Relaxed structures from a DFT study of an adlayer of PF3 on Ni/Si-terminated NiSi(111)

They can include metastable forms and reference structures, such as a clean host or a free molecule. Learned potentials proposed many of the starting structures, and made any amorphous part.

A slab (F9Ni42P3Si48), relaxed in rev-vdW-DF2 with the first 51 atoms held:
102
Lattice="12.2077 0 0 -3.6401 9.4845 0 0 0 25" pbc="T T F"
Si 10.925 0.632 6
Si 5.643 3.794 6
Si 0.36 6.955 6
Ni 10.224 2.833 6.214
Ni 4.942 5.995 6.214
Ni -0.341 9.156 6.214
Si 5.426 0.475 6.349
Si 0.144 3.637 6.349
Si 7.069 6.798 6.349
Si 1.746 1.488 6.425
Si 8.671 4.65 6.425
Si 3.389 7.811 6.425
Ni 3.874 2.291 6.56
Ni -1.409 5.453 6.56
Ni 5.516 8.614 6.56
Si 8.455 1.331 6.774
Si 3.172 4.492 6.774
Si -2.11 7.654 6.774
Ni 6.365 2.25 7.511
Ni 1.083 5.412 7.511
Ni 8.008 8.573 7.511
Ni -0.119 1.743 7.78
Ni 6.806 4.905 7.78
Ni 1.523 8.066 7.78
Si 9.998 2.662 8.517
Si 4.716 5.824 8.517
Si -0.567 8.985 8.517
Ni 2.372 1.702 8.731
Ni 9.297 4.863 8.731
Ni 4.015 8.025 8.731
Si 6.102 0.357 8.942
Si 4.499 2.505 8.866
Si 0.82 3.518 8.942
Si -0.783 5.667 8.866
Si 7.745 6.68 8.942
Si 6.142 8.828 8.866
Ni 8.229 1.16 9.077
Ni 2.947 4.321 9.077
Ni -2.336 7.483 9.077
Si 0.603 0.2 9.291
Si 7.528 3.361 9.291
Si 2.246 6.522 9.291
Ni 10.721 1.119 10.028
Ni 5.438 4.28 10.028
Ni 0.156 7.441 10.028
Ni 4.236 0.612 10.296
Ni -1.046 3.773 10.296
Ni 5.879 6.934 10.296
Si 2.147 1.531 11.033
Si 9.072 4.692 11.033
Si 3.789 7.854 11.033
Ni 6.72 0.561 11.216
Ni 1.437 3.722 11.217
Ni 8.362 6.884 11.216
Si 8.864 1.375 11.392
Si 5.164 2.379 11.444
Si 3.582 4.536 11.392
Si -0.119 5.54 11.444
Si -1.701 7.698 11.392
Si 6.806 8.701 11.444
Ni 0.383 0.001 11.564
Ni 7.308 3.162 11.564
Ni 2.025 6.324 11.564
Si -0.322 2.22 11.856
Si 6.603 5.382 11.856
Si 1.32 8.543 11.856
Ni 2.864 0 12.582
Ni 9.79 3.162 12.581
Ni 4.507 6.324 12.581
Ni 3.264 2.65 12.798
Ni -2.019 5.812 12.797
Ni 4.906 8.973 12.797
Si 6.546 0.358 13.591
Si 1.264 3.518 13.591
Si 8.189 6.682 13.59
Ni 5.718 2.563 13.656
Ni 0.436 5.724 13.656
Ni 7.36 8.886 13.656
Si 0.922 0.079 13.902
Si 7.847 3.24 13.901
Si 2.565 6.401 13.901
Si 9.447 1.253 13.974
Si 4.165 4.415 13.975
Si -1.118 7.576 13.974
Si 4.134 1.085 14.244
Ni -0.538 1.954 14.197
Si -1.148 4.246 14.242
Ni 6.389 5.116 14.197
Si 5.776 7.409 14.244
Ni 1.105 8.277 14.197
P -0.483 1.998 16.305
P 6.456 5.166 16.305
P 1.167 8.32 16.305
F 0.65 2.835 17.018
F 7.584 6.02 17.008
F 2.299 9.162 17.014
F 11.941 0.635 17.072
F 6.694 3.809 17.075
F 1.392 6.958 17.071
F 10.497 2.518 17.155
F 5.227 5.675 17.161
F -0.06 8.835 17.159

A slab (F9Ni42P3Si48), relaxed in rev-vdW-DF2 with the first 51 atoms held:
102
Lattice="12.2077 0 0 -3.6401 9.4845 0 0 0 25" pbc="T T F"
Si 10.925 0.632 6
Si 5.643 3.794 6
Si 0.36 6.955 6
Ni 10.224 2.833 6.214
Ni 4.942 5.995 6.214
Ni -0.341 9.156 6.214
Si 5.426 0.475 6.349
Si 0.144 3.637 6.349
Si 7.069 6.798 6.349
Si 1.746 1.488 6.425
Si 8.671 4.65 6.425
Si 3.389 7.811 6.425
Ni 3.874 2.291 6.56
Ni -1.409 5.453 6.56
Ni 5.516 8.614 6.56
Si 8.455 1.331 6.774
Si 3.172 4.492 6.774
Si -2.11 7.654 6.774
Ni 6.365 2.25 7.511
Ni 1.083 5.412 7.511
Ni 8.008 8.573 7.511
Ni -0.119 1.743 7.78
Ni 6.806 4.905 7.78
Ni 1.523 8.066 7.78
Si 9.998 2.662 8.517
Si 4.716 5.824 8.517
Si -0.567 8.985 8.517
Ni 2.372 1.702 8.731
Ni 9.297 4.863 8.731
Ni 4.015 8.025 8.731
Si 6.102 0.357 8.942
Si 4.499 2.505 8.866
Si 0.82 3.518 8.942
Si -0.783 5.667 8.866
Si 7.745 6.68 8.942
Si 6.142 8.828 8.866
Ni 8.229 1.16 9.077
Ni 2.947 4.321 9.077
Ni -2.336 7.483 9.077
Si 0.603 0.2 9.291
Si 7.528 3.361 9.291
Si 2.246 6.522 9.291
Ni 10.721 1.119 10.028
Ni 5.438 4.28 10.028
Ni 0.156 7.441 10.028
Ni 4.236 0.612 10.296
Ni -1.046 3.773 10.296
Ni 5.879 6.934 10.296
Si 2.147 1.531 11.033
Si 9.072 4.692 11.033
Si 3.789 7.854 11.033
Ni 6.72 0.561 11.216
Ni 1.437 3.722 11.216
Ni 8.362 6.884 11.216
Si 8.864 1.375 11.392
Si 5.164 2.379 11.444
Si 3.582 4.536 11.392
Si -0.119 5.54 11.444
Si -1.701 7.698 11.392
Si 6.806 8.701 11.444
Ni 0.383 0.001 11.564
Ni 7.308 3.162 11.564
Ni 2.025 6.324 11.564
Si -0.322 2.22 11.856
Si 6.603 5.382 11.856
Si 1.32 8.543 11.856
Ni 2.864 0.001 12.582
Ni 9.79 3.162 12.582
Ni 4.507 6.324 12.582
Ni 3.263 2.651 12.797
Ni -2.02 5.812 12.797
Ni 4.906 8.974 12.797
Si 6.546 0.358 13.59
Si 1.263 3.52 13.59
Si 8.188 6.682 13.59
Ni 5.718 2.563 13.656
Ni 0.435 5.725 13.656
Ni 7.36 8.886 13.656
Si 0.922 0.079 13.902
Si 7.847 3.242 13.902
Si 2.565 6.402 13.902
Si 9.447 1.254 13.974
Si 4.164 4.415 13.974
Si -1.118 7.576 13.974
Si 4.134 1.085 14.243
Ni -0.538 1.955 14.197
Si -1.149 4.248 14.244
Ni 6.387 5.117 14.197
Si 5.776 7.409 14.245
Ni 1.105 8.278 14.197
P -0.481 2.002 16.305
P 6.444 5.162 16.305
P 1.164 8.322 16.305
F 0.653 2.842 17.014
F 7.571 6.009 17.017
F 2.295 9.167 17.015
F 11.947 0.641 17.073
F 6.673 3.802 17.073
F 1.391 6.962 17.072
F 10.5 2.522 17.157
F 5.213 5.672 17.156
F -0.064 8.836 17.158

A slab (F9Ni42P3Si48), relaxed in rev-vdW-DF2 with the first 51 atoms held:
102
Lattice="12.2077 0 0 -3.6401 9.4845 0 0 0 25" pbc="T T F"
Si 10.925 0.632 6
Si 5.643 3.794 6
Si 0.36 6.955 6
Ni 10.224 2.833 6.214
Ni 4.942 5.995 6.214
Ni -0.341 9.156 6.214
Si 5.426 0.475 6.349
Si 0.144 3.637 6.349
Si 7.069 6.798 6.349
Si 1.746 1.488 6.425
Si 8.671 4.65 6.425
Si 3.389 7.811 6.425
Ni 3.874 2.291 6.56
Ni -1.409 5.453 6.56
Ni 5.516 8.614 6.56
Si 8.455 1.331 6.774
Si 3.172 4.492 6.774
Si -2.11 7.654 6.774
Ni 6.365 2.25 7.511
Ni 1.083 5.412 7.511
Ni 8.008 8.573 7.511
Ni -0.119 1.743 7.78
Ni 6.806 4.905 7.78
Ni 1.523 8.066 7.78
Si 9.998 2.662 8.517
Si 4.716 5.824 8.517
Si -0.567 8.985 8.517
Ni 2.372 1.702 8.731
Ni 9.297 4.863 8.731
Ni 4.015 8.025 8.731
Si 6.102 0.357 8.942
Si 4.499 2.505 8.866
Si 0.82 3.518 8.942
Si -0.783 5.667 8.866
Si 7.745 6.68 8.942
Si 6.142 8.828 8.866
Ni 8.229 1.16 9.077
Ni 2.947 4.321 9.077
Ni -2.336 7.483 9.077
Si 0.603 0.2 9.291
Si 7.528 3.361 9.291
Si 2.246 6.522 9.291
Ni 10.721 1.119 10.028
Ni 5.438 4.28 10.028
Ni 0.156 7.441 10.028
Ni 4.236 0.612 10.296
Ni -1.046 3.773 10.296
Ni 5.879 6.934 10.296
Si 2.147 1.531 11.033
Si 9.072 4.692 11.033
Si 3.789 7.854 11.033
Ni 6.72 0.561 11.217
Ni 1.438 3.722 11.215
Ni 8.362 6.884 11.216
Si 8.864 1.375 11.393
Si 5.163 2.379 11.444
Si 3.582 4.537 11.392
Si -0.119 5.54 11.444
Si -1.701 7.698 11.392
Si 6.806 8.701 11.444
Ni 0.383 0.001 11.564
Ni 7.308 3.163 11.564
Ni 2.025 6.324 11.564
Si -0.322 2.221 11.856
Si 6.603 5.382 11.856
Si 1.32 8.543 11.856
Ni 2.865 0.001 12.581
Ni 9.79 3.162 12.582
Ni 4.507 6.324 12.582
Ni 3.263 2.651 12.797
Ni -2.019 5.812 12.796
Ni 4.906 8.974 12.797
Si 6.545 0.357 13.592
Si 1.263 3.522 13.589
Si 8.189 6.682 13.59
Ni 5.718 2.563 13.656
Ni 0.435 5.725 13.656
Ni 7.36 8.886 13.656
Si 0.922 0.079 13.902
Si 7.848 3.24 13.902
Si 2.564 6.402 13.903
Si 9.449 1.254 13.974
Si 4.165 4.415 13.974
Si -1.119 7.576 13.973
Si 4.133 1.087 14.244
Ni -0.536 1.956 14.196
Si -1.15 4.248 14.246
Ni 6.388 5.116 14.196
Si 5.776 7.409 14.244
Ni 1.103 8.278 14.197
P -0.471 2.002 16.305
P 6.447 5.162 16.305
P 1.151 8.322 16.306
F 0.657 2.852 17.01
F 7.576 6.01 17.014
F 2.28 9.163 17.023
F -0.235 0.643 17.072
F 6.677 3.803 17.072
F 1.372 6.96 17.072
F 10.508 2.509 17.16
F 5.217 5.673 17.156
F -0.081 8.836 17.152

A slab (F12Ni42P4Si48), relaxed in rev-vdW-DF2 with the first 51 atoms held:
106
Lattice="12.2077 0 0 -3.6401 9.4845 0 0 0 25" pbc="T T F"
Si 10.925 0.632 6
Si 5.643 3.794 6
Si 0.36 6.955 6
Ni 10.224 2.833 6.214
Ni 4.942 5.995 6.214
Ni -0.341 9.156 6.214
Si 5.426 0.475 6.349
Si 0.144 3.637 6.349
Si 7.069 6.798 6.349
Si 1.746 1.488 6.425
Si 8.671 4.65 6.425
Si 3.389 7.811 6.425
Ni 3.874 2.291 6.56
Ni -1.409 5.453 6.56
Ni 5.516 8.614 6.56
Si 8.455 1.331 6.774
Si 3.172 4.492 6.774
Si -2.11 7.654 6.774
Ni 6.365 2.25 7.511
Ni 1.083 5.412 7.511
Ni 8.008 8.573 7.511
Ni -0.119 1.743 7.78
Ni 6.806 4.905 7.78
Ni 1.523 8.066 7.78
Si 9.998 2.662 8.517
Si 4.716 5.824 8.517
Si -0.567 8.985 8.517
Ni 2.372 1.702 8.731
Ni 9.297 4.863 8.731
Ni 4.015 8.025 8.731
Si 6.102 0.357 8.942
Si 4.499 2.505 8.866
Si 0.82 3.518 8.942
Si -0.783 5.667 8.866
Si 7.745 6.68 8.942
Si 6.142 8.828 8.866
Ni 8.229 1.16 9.077
Ni 2.947 4.321 9.077
Ni -2.336 7.483 9.077
Si 0.603 0.2 9.291
Si 7.528 3.361 9.291
Si 2.246 6.522 9.291
Ni 10.721 1.119 10.028
Ni 5.438 4.28 10.028
Ni 0.156 7.441 10.028
Ni 4.236 0.612 10.296
Ni -1.046 3.773 10.296
Ni 5.879 6.934 10.296
Si 2.147 1.531 11.033
Si 9.072 4.692 11.033
Si 3.789 7.854 11.033
Ni 6.717 0.554 11.233
Ni 1.446 3.723 11.214
Ni 8.338 6.894 11.265
Si 8.863 1.376 11.391
Si 5.161 2.382 11.435
Si 3.588 4.544 11.403
Si -0.107 5.535 11.44
Si -1.71 7.692 11.381
Si 6.795 8.723 11.413
Ni 7.308 3.151 11.548
Ni 0.377 0 11.569
Ni 2.027 6.331 11.571
Si -0.31 2.228 11.852
Si 6.602 5.363 11.869
Si 1.318 8.541 11.867
Ni 9.813 3.17 12.57
Ni 4.487 6.321 12.603
Ni -0.772 9.476 12.571
Ni 3.27 2.647 12.791
Ni -2.004 5.789 12.787
Ni 4.909 8.974 12.794
Si 6.538 0.332 13.612
Ni 5.724 2.55 13.641
Si 1.276 3.521 13.588
Si 8.221 6.635 13.637
Ni 7.381 8.841 13.632
Ni 0.44 5.719 13.656
Si 0.935 0.071 13.892
Si 9.493 1.246 13.927
Si 7.864 3.203 13.852
Si 2.559 6.416 13.936
Si -1.119 7.559 13.937
Si 4.161 4.404 14.001
Si 4.124 1.093 14.246
Ni -0.512 1.939 14.189
Ni 6.416 5.09 14.25
Si 5.788 7.357 14.178
Ni 1.077 8.276 14.214
Si -1.138 4.239 14.263
P -0.464 1.998 16.297
P 6.706 4.732 16.305
P 5.087 8.041 16.341
P 0.834 8.374 16.311
F 8.347 0.056 16.607
F 6.913 3.252 16.816
F 0.64 2.865 17.02
F 7.959 5.384 17.014
F -0.53 8.852 16.959
F -0.217 0.641 17.072
F 10.494 2.478 17.142
F 0.987 7.037 17.137
F 3.951 7.334 17.158
F 1.799 9.28 17.181
F 5.613 5.128 17.387
F 6.272 7.909 17.358

A slab (F12Ni42P4Si48), relaxed in rev-vdW-DF2 with the first 51 atoms held:
106
Lattice="12.2077 0 0 -3.6401 9.4845 0 0 0 25" pbc="T T F"
Si 10.925 0.632 6
Si 5.643 3.794 6
Si 0.36 6.955 6
Ni 10.224 2.833 6.214
Ni 4.942 5.995 6.214
Ni -0.341 9.156 6.214
Si 5.426 0.475 6.349
Si 0.144 3.637 6.349
Si 7.069 6.798 6.349
Si 1.746 1.488 6.425
Si 8.671 4.65 6.425
Si 3.389 7.811 6.425
Ni 3.874 2.291 6.56
Ni -1.409 5.453 6.56
Ni 5.516 8.614 6.56
Si 8.455 1.331 6.774
Si 3.172 4.492 6.774
Si -2.11 7.654 6.774
Ni 6.365 2.25 7.511
Ni 1.083 5.412 7.511
Ni 8.008 8.573 7.511
Ni -0.119 1.743 7.78
Ni 6.806 4.905 7.78
Ni 1.523 8.066 7.78
Si 9.998 2.662 8.517
Si 4.716 5.824 8.517
Si -0.567 8.985 8.517
Ni 2.372 1.702 8.731
Ni 9.297 4.863 8.731
Ni 4.015 8.025 8.731
Si 6.102 0.357 8.942
Si 4.499 2.505 8.866
Si 0.82 3.518 8.942
Si -0.783 5.667 8.866
Si 7.745 6.68 8.942
Si 6.142 8.828 8.866
Ni 8.229 1.16 9.077
Ni 2.947 4.321 9.077
Ni -2.336 7.483 9.077
Si 0.603 0.2 9.291
Si 7.528 3.361 9.291
Si 2.246 6.522 9.291
Ni 10.721 1.119 10.028
Ni 5.438 4.28 10.028
Ni 0.156 7.441 10.028
Ni 4.236 0.612 10.296
Ni -1.046 3.773 10.296
Ni 5.879 6.934 10.296
Si 2.147 1.531 11.033
Si 9.072 4.692 11.033
Si 3.789 7.854 11.033
Ni 6.725 0.563 11.204
Ni 8.36 6.892 11.221
Ni 1.416 3.728 11.257
Si 8.872 1.401 11.397
Si 3.573 4.525 11.387
Si -0.118 5.559 11.365
Si -1.698 7.724 11.403
Ni 0.38 0 11.544
Si 5.166 2.376 11.455
Si 6.81 8.71 11.452
Ni 7.309 3.173 11.57
Ni 2.034 6.334 11.554
Si -0.35 2.21 11.881
Si 6.617 5.391 11.87
Si 1.308 8.554 11.876
Ni 9.776 3.191 12.632
Ni 4.523 6.322 12.566
Ni -1.99 5.822 12.694
Ni -0.827 9.454 12.696
Ni 3.251 2.632 12.812
Ni 4.91 8.989 12.797
Ni 0.488 5.691 13.529
Si 6.561 0.394 13.564
Si 1.231 3.494 13.626
Si 8.244 6.714 13.603
Ni 5.708 2.583 13.674
Ni 7.37 8.929 13.677
Si 0.871 0.291 13.838
Si 7.827 3.307 13.918
Si 4.168 4.41 13.94
Si 2.578 6.37 13.871
Si 9.413 1.289 13.979
Si -1.06 7.394 14.134
Ni -0.612 2.073 14.244
Ni 6.374 5.159 14.226
Si 5.801 7.422 14.195
Ni 1.163 8.259 14.214
Si 4.16 1.06 14.254
Si -1.218 4.409 14.326
P -1.736 6.076 16.142
P 6.194 5.261 16.337
P 1.523 8.369 16.3
P -0.551 2.016 16.353
F 9.394 5.092 16.839
F 2.627 9.396 16.779
F -2.346 7.341 16.944
F -0.218 0.631 17.022
F 4.758 5.469 16.969
F 0.525 2.894 17.099
F -0.5 5.844 17.118
F 2.084 7.104 17.053
F 10.401 2.382 17.23
F 6.614 3.997 17.175
F 6.945 6.367 17.164
F 0.393 8.764 17.324

A slab (F12Ni42P4Si48), relaxed in rev-vdW-DF2 with the first 51 atoms held:
106
Lattice="12.2077 0 0 -3.6401 9.4845 0 0 0 25" pbc="T T F"
Si 10.925 0.632 6
Si 5.643 3.794 6
Si 0.36 6.955 6
Ni 10.224 2.833 6.214
Ni 4.942 5.995 6.214
Ni -0.341 9.156 6.214
Si 5.426 0.475 6.349
Si 0.144 3.637 6.349
Si 7.069 6.798 6.349
Si 1.746 1.488 6.425
Si 8.671 4.65 6.425
Si 3.389 7.811 6.425
Ni 3.874 2.291 6.56
Ni -1.409 5.453 6.56
Ni 5.516 8.614 6.56
Si 8.455 1.331 6.774
Si 3.172 4.492 6.774
Si -2.11 7.654 6.774
Ni 6.365 2.25 7.511
Ni 1.083 5.412 7.511
Ni 8.008 8.573 7.511
Ni -0.119 1.743 7.78
Ni 6.806 4.905 7.78
Ni 1.523 8.066 7.78
Si 9.998 2.662 8.517
Si 4.716 5.824 8.517
Si -0.567 8.985 8.517
Ni 2.372 1.702 8.731
Ni 9.297 4.863 8.731
Ni 4.015 8.025 8.731
Si 6.102 0.357 8.942
Si 4.499 2.505 8.866
Si 0.82 3.518 8.942
Si -0.783 5.667 8.866
Si 7.745 6.68 8.942
Si 6.142 8.828 8.866
Ni 8.229 1.16 9.077
Ni 2.947 4.321 9.077
Ni -2.336 7.483 9.077
Si 0.603 0.2 9.291
Si 7.528 3.361 9.291
Si 2.246 6.522 9.291
Ni 10.721 1.119 10.028
Ni 5.438 4.28 10.028
Ni 0.156 7.441 10.028
Ni 4.236 0.612 10.296
Ni -1.046 3.773 10.296
Ni 5.879 6.934 10.296
Si 2.147 1.531 11.033
Si 9.072 4.692 11.033
Si 3.789 7.854 11.033
Ni 6.722 0.561 11.241
Ni 1.434 3.721 11.236
Ni 8.352 6.9 11.262
Si 8.859 1.376 11.408
Si 3.58 4.502 11.413
Si -0.115 5.536 11.437
Si -1.701 7.683 11.393
Si 6.796 8.722 11.411
Si 5.174 2.376 11.472
Ni -3.264 9.474 11.548
Ni 7.307 3.179 11.587
Ni 2.018 6.324 11.573
Si 6.614 5.381 11.758
Si -0.308 2.218 11.865
Si 1.333 8.546 11.863
Ni 4.462 6.29 12.539
Ni 9.792 3.148 12.576
Ni -0.767 9.467 12.57
Ni 3.286 2.639 12.835
Ni -2.009 5.772 12.794
Ni 4.936 8.951 12.817
Si 6.599 0.329 13.622
Si 1.272 3.503 13.607
Si 8.194 6.568 13.644
Ni 7.378 8.811 13.635
Ni 5.783 2.551 13.715
Ni 0.411 5.653 13.668
Si -2.717 9.438 13.845
Ni 6.405 5.022 13.94
Si 2.559 6.317 13.907
Si -1.076 7.526 13.946
Si 9.526 1.222 13.963
Si 7.935 3.249 14.01
Si 4.216 4.394 14.081
Si 5.825 7.242 14.098
Si 4.211 1.026 14.166
Ni -0.454 1.913 14.212
Ni 1.13 8.228 14.214
Si -1.255 4.19 14.3
P 9.122 4.207 16.029
P 0.124 1.879 16.255
P 1.082 8.196 16.317
P 5.478 7.529 16.366
F 1.59 1.358 16.567
F 9.652 5.572 16.694
F 7.698 4.36 16.791
F 5.114 8.95 16.91
F 1.247 6.805 17.045
F 9.665 3.123 17.063
F 0.223 3.194 17.122
F -0.179 8.702 17.12
F 2.185 8.996 17.122
F 4.448 6.656 17.158
F 6.775 7.242 17.182
F 11.571 0.952 17.282

A slab (F12Ni42P4Si48), relaxed in rev-vdW-DF2 with the first 51 atoms held:
106
Lattice="12.2077 0 0 -3.6401 9.4845 0 0 0 25" pbc="T T F"
Si 10.925 0.632 6
Si 5.643 3.794 6
Si 0.36 6.955 6
Ni 10.224 2.833 6.214
Ni 4.942 5.995 6.214
Ni -0.341 9.156 6.214
Si 5.426 0.475 6.349
Si 0.144 3.637 6.349
Si 7.069 6.798 6.349
Si 1.746 1.488 6.425
Si 8.671 4.65 6.425
Si 3.389 7.811 6.425
Ni 3.874 2.291 6.56
Ni -1.409 5.453 6.56
Ni 5.516 8.614 6.56
Si 8.455 1.331 6.774
Si 3.172 4.492 6.774
Si -2.11 7.654 6.774
Ni 6.365 2.25 7.511
Ni 1.083 5.412 7.511
Ni 8.008 8.573 7.511
Ni -0.119 1.743 7.78
Ni 6.806 4.905 7.78
Ni 1.523 8.066 7.78
Si 9.998 2.662 8.517
Si 4.716 5.824 8.517
Si -0.567 8.985 8.517
Ni 2.372 1.702 8.731
Ni 9.297 4.863 8.731
Ni 4.015 8.025 8.731
Si 6.102 0.357 8.942
Si 4.499 2.505 8.866
Si 0.82 3.518 8.942
Si -0.783 5.667 8.866
Si 7.745 6.68 8.942
Si 6.142 8.828 8.866
Ni 8.229 1.16 9.077
Ni 2.947 4.321 9.077
Ni -2.336 7.483 9.077
Si 0.603 0.2 9.291
Si 7.528 3.361 9.291
Si 2.246 6.522 9.291
Ni 10.721 1.119 10.028
Ni 5.438 4.28 10.028
Ni 0.156 7.441 10.028
Ni 4.236 0.612 10.296
Ni -1.046 3.773 10.296
Ni 5.879 6.934 10.296
Si 2.147 1.531 11.033
Si 9.072 4.692 11.033
Si 3.789 7.854 11.033
Ni 6.71 0.557 11.246
Ni 1.445 3.727 11.2
Ni 8.372 6.892 11.197
Si 8.861 1.347 11.403
Si 5.166 2.388 11.409
Si 3.568 4.558 11.383
Si -0.101 5.538 11.441
Si -1.694 7.692 11.387
Si 6.819 8.702 11.435
Ni 0.395 0.005 11.566
Ni 7.318 3.166 11.56
Ni 2.017 6.345 11.568
Si -0.294 2.226 11.853
Si 6.635 5.398 11.876
Si 1.299 8.549 11.862
Ni 9.823 3.142 12.545
Ni 4.465 6.294 12.617
Ni -0.786 9.481 12.582
Ni 3.293 2.671 12.801
Ni -1.996 5.79 12.78
Ni 4.927 8.921 12.816
Si 6.563 0.268 13.623
Ni 5.798 2.495 13.603
Si 1.291 3.524 13.561
Si 8.247 6.694 13.565
Ni 0.468 5.749 13.654
Ni 7.367 8.859 13.654
Si 0.922 0.062 13.909
Si 7.92 3.117 13.877
Si 4.401 4.324 13.931
Si 2.557 6.66 13.912
Si 9.493 1.218 13.974
Si -1.158 7.561 13.975
Si 4.151 1.119 14.189
Ni -0.507 1.937 14.204
Si -1.088 4.21 14.169
Ni 6.583 5.054 14.247
Si 5.839 7.311 14.218
Ni 1.005 8.346 14.225
P 3.311 5.144 15.854
P -0.416 1.852 16.306
P 7.142 4.936 16.291
P 0.856 8.559 16.326
F 1.857 4.88 16.431
F 8.68 5.148 16.608
F 3.819 6.388 16.713
F 3.971 4.07 16.875
F 11.562 0.451 16.991
F 0.931 2.234 17.028
F -0.41 9.247 16.979
F 6.936 3.594 17.087
F 1.977 9.378 17.073
F 10.806 2.695 17.208
F 0.872 7.278 17.24
F 6.584 5.938 17.372

A slab (F15Ni42P5Si48), relaxed in rev-vdW-DF2 with the first 51 atoms held:
110
Lattice="12.2077 0 0 -3.6401 9.4845 0 0 0 25" pbc="T T F"
Si 10.925 0.632 6
Si 5.643 3.794 6
Si 0.36 6.955 6
Ni 10.224 2.833 6.214
Ni 4.942 5.995 6.214
Ni -0.341 9.156 6.214
Si 5.426 0.475 6.349
Si 0.144 3.637 6.349
Si 7.069 6.798 6.349
Si 1.746 1.488 6.425
Si 8.671 4.65 6.425
Si 3.389 7.811 6.425
Ni 3.874 2.291 6.56
Ni -1.409 5.453 6.56
Ni 5.516 8.614 6.56
Si 8.455 1.331 6.774
Si 3.172 4.492 6.774
Si -2.11 7.654 6.774
Ni 6.365 2.25 7.511
Ni 1.083 5.412 7.511
Ni 8.008 8.573 7.511
Ni -0.119 1.743 7.78
Ni 6.806 4.905 7.78
Ni 1.523 8.066 7.78
Si 9.998 2.662 8.517
Si 4.716 5.824 8.517
Si -0.567 8.985 8.517
Ni 2.372 1.702 8.731
Ni 9.297 4.863 8.731
Ni 4.015 8.025 8.731
Si 6.102 0.357 8.942
Si 4.499 2.505 8.866
Si 0.82 3.518 8.942
Si -0.783 5.667 8.866
Si 7.745 6.68 8.942
Si 6.142 8.828 8.866
Ni 8.229 1.16 9.077
Ni 2.947 4.321 9.077
Ni -2.336 7.483 9.077
Si 0.603 0.2 9.291
Si 7.528 3.361 9.291
Si 2.246 6.522 9.291
Ni 10.721 1.119 10.028
Ni 5.438 4.28 10.028
Ni 0.156 7.441 10.028
Ni 4.236 0.612 10.296
Ni -1.046 3.773 10.296
Ni 5.879 6.934 10.296
Si 2.147 1.531 11.033
Si 9.072 4.692 11.033
Si 3.789 7.854 11.033
Ni 6.723 0.556 11.227
Ni 1.433 3.728 11.228
Ni 8.329 6.895 11.27
Si 8.871 1.396 11.399
Si 5.164 2.381 11.437
Si 3.581 4.552 11.382
Si -0.105 5.553 11.379
Si -1.708 7.711 11.4
Si 6.796 8.726 11.425
Ni -3.266 9.481 11.547
Ni 7.308 3.16 11.553
Ni 2.031 6.344 11.573
Si -0.325 2.219 11.872
Si 6.602 5.369 11.883
Si 1.304 8.551 11.891
Ni 9.802 3.197 12.616
Ni 4.5 6.331 12.612
Ni -0.815 9.462 12.634
Ni -1.989 5.813 12.684
Ni 3.254 2.646 12.79
Ni 4.915 8.99 12.809
Si 6.558 0.371 13.6
Si 1.246 3.542 13.594
Ni 0.459 5.733 13.564
Ni 7.389 8.888 13.642
Ni 5.712 2.574 13.651
Si 8.238 6.648 13.654
Si 0.901 0.187 13.843
Si 9.488 1.287 13.932
Si 7.84 3.284 13.868
Si 4.128 4.414 13.924
Si 2.548 6.43 13.929
Si 4.141 1.071 14.206
Ni -0.539 2.056 14.229
Si -1.139 7.411 14.177
Si 5.81 7.394 14.204
Ni 1.098 8.288 14.239
Si -1.214 4.39 14.309
Ni 6.364 5.122 14.277
P -1.92 5.972 16.129
P -0.312 2.086 16.329
P 6.194 4.664 16.343
P 1.144 8.485 16.346
P 5.422 8.213 16.39
F 8.458 0.16 16.58
F 9.349 4.833 16.814
F 6.795 3.306 16.866
F 9.435 7.138 16.859
F 5.716 0.114 16.976
F 0.386 0.84 17.002
F 0.583 3.206 16.986
F 4.748 4.491 16.971
F -0.732 5.905 17.185
F 1.663 7.277 17.216
F 6.733 8.37 17.217
F -0.161 8.82 17.168
F 10.654 2.178 17.297
F 4.536 7.428 17.417
F 6.776 5.609 17.465
